Relaxed surfaces of SrCs2Ti2O6 (I4/mmm)

Miller indices refer to the conventional cell with roughly a = 4.0 Å, c = 23.5 Å. A slab's termination, or an adsorbate's site, needn't be the most stable one. Unless it was free, the lattice is the bulk crystal's, which may come from another functional.

A (001) slab (2 Cs, 6 O, 1 Sr and 2 Ti atoms), relaxed in r2SCAN:
11
Lattice="3.9115 0 0 0 3.9115 0 0 0 25.4331" pbc="T T F"
Cs 0 0 8.177
O 1.956 1.956 8.881
Ti 1.956 1.956 10.605
O 1.956 0 11.072
O 0 1.956 11.072
Sr 0 0 12.717
O 1.956 0 14.361
O 0 1.956 14.361
Ti 1.956 1.956 14.828
O 1.956 1.956 16.552
Cs 0 0 17.256

A (110) slab (8 Cs, 24 O, 4 Sr and 8 Ti atoms), relaxed in r2SCAN:
44
Lattice="5.5317 0 0 -2.7658 12.0278 0 0 0 27.4433" pbc="T T F"
O 1.85 1.394 8.524
O 0.916 10.634 8.524
Cs -0.135 4.277 8.791
Cs 2.9 7.75 8.791
Sr 0 0 9.457
O 2.574 3.956 9.626
O 0.192 8.072 9.626
Ti 2.513 2.201 9.913
Ti 0.253 9.827 9.913
O 4.128 1.621 10.805
O -1.362 10.406 10.805
O 1.238 1.602 11.166
O 1.528 10.426 11.166
O -0.111 3.931 12.245
O 2.877 8.097 12.245
Cs 2.692 4.755 12.295
Cs 0.074 7.273 12.295
Sr 2.766 0 12.379
Ti -0.147 2.217 12.357
Ti 2.913 9.81 12.357
O 4.031 1.723 13.63
O -1.265 10.305 13.63
O 1.265 1.723 13.814
O 1.501 10.305 13.814
Sr 0 0 15.065
Ti 2.618 2.217 15.086
Cs -0.074 4.755 15.148
Cs 2.84 7.273 15.148
Ti 0.147 9.81 15.086
O 2.655 3.931 15.198
O 0.111 8.097 15.198
O 4.004 1.602 16.278
O -1.238 10.426 16.278
O 1.362 1.621 16.639
O 1.404 10.406 16.639
Ti -0.253 2.201 17.531
Ti 3.019 9.827 17.531
O -0.192 3.956 17.818
O 2.958 8.072 17.818
Sr 2.766 0 17.987
Cs 2.631 4.277 18.652
Cs 0.135 7.75 18.652
O 4.616 1.394 18.919
O -1.85 10.634 18.919

A (101) slab (6 Cs, 18 O, 3 Sr and 6 Ti atoms), relaxed in r2SCAN:
33
Lattice="3.9115 0 0 -1.9557 12.1857 0 0 0 27.4349" pbc="T T F"
O 0 1.689 8.03
Ti 1.956 2.208 8.378
O 1.956 3.89 8.402
Cs 1.956 8.515 8.754
O 0 10.638 9.78
Sr 1.956 12.167 9.932
O 1.956 1.64 10.125
Cs 0 4.6 10.359
O 0 8.049 10.899
Ti 0 9.735 11.402
O 1.956 10.154 11.58
O 0 1.323 12.021
Ti 1.956 1.834 12.197
O 1.956 3.544 12.412
Cs 1.956 7.071 12.877
O 0 9.877 13.494
Sr 1.956 11.558 13.717
O 1.956 1.053 13.941
Cs 0 3.859 14.558
O 0 7.386 15.023
Ti 0 9.096 15.238
O 1.956 9.607 15.414
O 0 0.776 15.854
Ti 1.956 1.195 16.032
O 1.956 2.881 16.536
Cs 1.956 6.331 17.075
O 0 9.291 17.31
Sr 1.956 10.948 17.503
O 1.956 0.293 17.654
Cs 0 2.416 18.681
O 0 7.04 19.033
Ti 0 8.722 19.057
O 1.956 9.241 19.405

A (107) slab (8 Cs, 24 O, 4 Sr and 8 Ti atoms), relaxed in r2SCAN with the first 26 atoms held:
44
Lattice="3.9115 0 0 -1.9557 18.2233 0 0 0 30.9261" pbc="T T F"
O 1.956 8.937 12.58
O 1.956 16.962 12.825
O 1.956 11.854 12.938
O 0 1.656 13.183
Cs 0 7.013 13.353
Ti 1.956 10.075 13.876
O 0 15.493 14.116
O 0 10.385 14.229
Sr 0 12.939 14.172
Ti 1.956 15.802 14.468
Cs 1.956 0.641 14.991
O 1.956 5.998 15.162
O 1.956 14.023 15.407
O 1.956 8.916 15.519
O 1.956 16.941 15.764
Cs 0 4.074 15.935
Ti 1.956 7.137 16.458
O 0 12.554 16.698
O 0 7.446 16.81
Sr 0 10 16.754
Ti 1.956 12.863 17.05
Cs 0 15.926 17.573
O 1.956 3.06 17.744
O 1.956 11.085 17.988
O 1.956 5.977 18.101
O 1.956 14.002 18.346
Cs 0 13.717 8.526
O 1.956 12.061 9.84
O 1.956 14.792 10.558
Cs 0 10.056 10.735
Ti 1.956 13.039 11.297
O 1.956 0.29 11.423
O 0 13.305 11.648
Sr 0 15.859 11.603
Ti 0 0.423 12.021
Ti 1.956 4.292 18.905
Sr 0 7.079 19.324
O 0 9.634 19.278
O 0 4.426 19.503
Ti 1.956 9.9 19.629
Cs 0 12.883 20.191
O 1.956 8.147 20.368
O 1.956 10.878 21.086
Cs 0 9.222 22.4

A (105) slab (8 Cs, 24 O, 4 Sr and 8 Ti atoms), relaxed in r2SCAN with the first 22 atoms held:
44
Lattice="3.9115 0 0 -1.9557 15.5013 0 0 0 31.196" pbc="T T F"
O 1.956 14.923 13.044
O 1.956 11.986 13.177
O 1.956 3.205 13.6
Ti 0 3.569 13.895
Cs 1.956 6.676 13.901
Sr 1.956 0.696 14.08
Cs 0 10.218 14.26
Ti 1.956 13.325 14.266
O 0 13.689 14.561
O 0 4.908 14.984
O 0 1.971 15.117
O 1.956 12.455 16.079
O 1.956 9.519 16.212
O 1.956 0.738 16.635
Ti 0 1.101 16.93
Cs 1.956 4.209 16.936
Sr 0 13.73 17.115
Cs 0 7.75 17.295
Ti 1.956 10.858 17.301
O 0 11.221 17.596
O 0 2.44 18.019
O 1.956 15.005 18.152
Cs 1.956 0.469 8.385
O 1.956 14.567 9.967
O 0 1.893 10.214
O 1.956 5.619 10.34
Ti 0 5.872 10.906
Sr 1.956 3.099 11.051
Cs 0 12.678 11.119
Ti 0 0.278 11.234
O 1.956 0.611 11.533
O 0 7.274 11.83
O 0 4.462 12.095
O 1.956 9.964 19.101
O 1.956 7.152 19.366
O 0 13.815 19.663
Ti 1.956 14.149 19.962
Cs 1.956 1.748 20.077
Sr 0 11.328 20.144
Ti 1.956 8.555 20.29
O 0 8.807 20.856
O 1.956 12.534 20.982
O 1.956 15.361 21.229
Cs 0 13.958 22.811
